Relaxed surfaces of Hf6CN5 (C2/m)

Miller indices refer to the conventional cell with roughly a = 5.6 Å, b = 9.7 Å, c = 5.6 Å, beta = 109.3°. A slab's termination, or an adsorbate's site, needn't be the most stable one. Unless it was free, the lattice is the bulk crystal's, which may come from another functional.

A (131) slab (5 C, 30 Hf and 25 N atoms), relaxed in r2SCAN:
60
Lattice="7.1893 0 0 -2.8782 8.6277 0 0 0 24.1564" pbc="T T F"
C 3.597 3.6 7.429
N 2.135 0.707 7.494
N 6.473 2.13 7.498
N 0.727 5.041 7.492
N -2.165 6.495 7.508
N 2.184 7.908 7.482
Hf 4.299 1.461 7.648
Hf 1.459 2.884 7.646
Hf 5.74 4.293 7.648
Hf 2.89 5.723 7.632
Hf 0.005 7.188 7.631
Hf 7.18 0.009 7.651
N -0.002 0.005 9.788
Hf 2.188 0.694 9.811
N 4.327 1.445 9.81
Hf -0.72 2.169 9.834
N 1.436 2.876 9.798
Hf 3.591 3.592 9.792
N 5.748 4.309 9.813
Hf 0.707 5.065 9.813
N 2.883 5.75 9.789
Hf -2.121 6.471 9.819
C -0.004 7.188 9.797
Hf 2.12 7.897 9.811
Hf -0.003 7.201 12.034
Hf -0.011 0.034 12.085
N 2.156 0.714 12.085
Hf 4.333 1.456 12.076
C -0.716 2.159 12.078
Hf 1.424 2.863 12.08
N 3.601 3.605 12.071
Hf -1.422 4.285 12.071
N 0.722 5.041 12.08
Hf 2.882 5.746 12.123
N -2.155 6.473 12.078
N 2.157 7.905 12.077
N 0.009 0.009 14.343
Hf -0.712 2.149 14.323
N 1.43 2.874 14.347
Hf 3.569 3.625 14.345
Hf 0.759 5.05 14.345
Hf 4.999 6.475 14.337
Hf 2.172 7.882 14.343
Hf 2.166 0.726 14.365
N 4.321 1.443 14.358
N -1.431 4.314 14.369
C 2.883 5.758 14.36
N -0.004 7.196 14.368
Hf 0.017 0.026 16.508
Hf 4.298 1.435 16.511
Hf 1.458 2.858 16.509
Hf -1.423 4.309 16.505
Hf 2.874 5.759 16.526
Hf -0.011 7.224 16.524
N -2.146 6.451 16.648
C 2.16 0.719 16.728
N -0.716 2.189 16.658
N 3.622 3.612 16.662
N 0.695 5.038 16.674
N 2.152 7.906 16.664

A (10-1) slab (5 C, 30 Hf and 25 N atoms), relaxed in r2SCAN:
60
Lattice="6.4279 0 0 0 9.6476 0 0 0 24.1853" pbc="T T F"
C 4.819 4.824 7.444
N 1.628 1.582 7.494
N 4.801 1.591 7.524
N 1.612 4.824 7.535
N 1.628 8.066 7.494
N 4.801 8.057 7.524
Hf 0.002 0 7.65
Hf 3.209 0 7.663
Hf 3.229 3.232 7.662
Hf 6.417 3.237 7.665
Hf 3.229 6.415 7.662
Hf 6.417 6.411 7.665
N 3.217 0 9.801
C 6.426 0 9.815
Hf 1.576 1.586 9.83
Hf 4.852 1.587 9.842
N 0.002 3.219 9.825
N 3.213 3.223 9.809
Hf 4.84 4.824 9.808
N 0.002 6.429 9.825
N 3.213 6.425 9.809
Hf 1.576 8.062 9.83
Hf 4.852 8.061 9.842
Hf 1.588 4.824 9.856
Hf 0.007 0 12.056
Hf 3.206 0 12.129
N 1.606 1.615 12.093
N 4.82 1.604 12.093
Hf 0.011 3.239 12.086
Hf 3.202 3.239 12.099
C 1.606 4.824 12.093
N 4.82 4.824 12.093
Hf 0.011 6.408 12.086
Hf 3.202 6.408 12.099
N 1.606 8.032 12.093
N 4.82 8.043 12.093
Hf 4.789 1.587 14.343
Hf 1.625 4.824 14.329
Hf 4.789 8.061 14.343
C 3.215 0 14.371
N 6.424 0 14.384
Hf 1.636 1.586 14.356
N -0.001 3.223 14.377
N 3.211 3.219 14.36
Hf 4.8 4.824 14.377
N -0.001 6.425 14.377
N 3.211 6.429 14.36
Hf 1.636 8.062 14.356
Hf 0.003 0 16.523
Hf 3.21 0 16.535
Hf 3.224 3.237 16.521
Hf 6.412 3.232 16.523
Hf 3.224 6.411 16.521
Hf 6.412 6.415 16.523
N 1.585 1.582 16.691
N 4.84 1.591 16.661
N 1.601 4.824 16.65
C 4.821 4.824 16.742
N 1.585 8.066 16.691
N 4.84 8.057 16.661
